Relaxed surfaces of ScCu3 (Pm-3m)

Miller indices refer to the conventional cell with roughly a = 3.8 Å. A slab's termination, or an adsorbate's site, needn't be the most stable one. Unless it was free, the lattice is the bulk crystal's, which may come from another functional.

A (100) slab (9 Cu and 3 Sc atoms), relaxed in RPBE with the first 6 atoms held:
12
Lattice="3.9426 0 0 0 3.9426 0 0 0 24.7564" pbc="T T F"
Sc 0 0 6.102
Cu 1.971 1.971 6.601
Cu 1.971 0 8.202
Cu 0 1.971 8.202
Sc 0 0 10.143
Cu 1.971 1.971 10.143
Cu 1.971 0 12.114
Cu 0 1.971 12.114
Cu 1.971 1.971 14.043
Sc 0 0 14.098
Cu 1.971 0 15.972
Cu 0 1.971 15.972
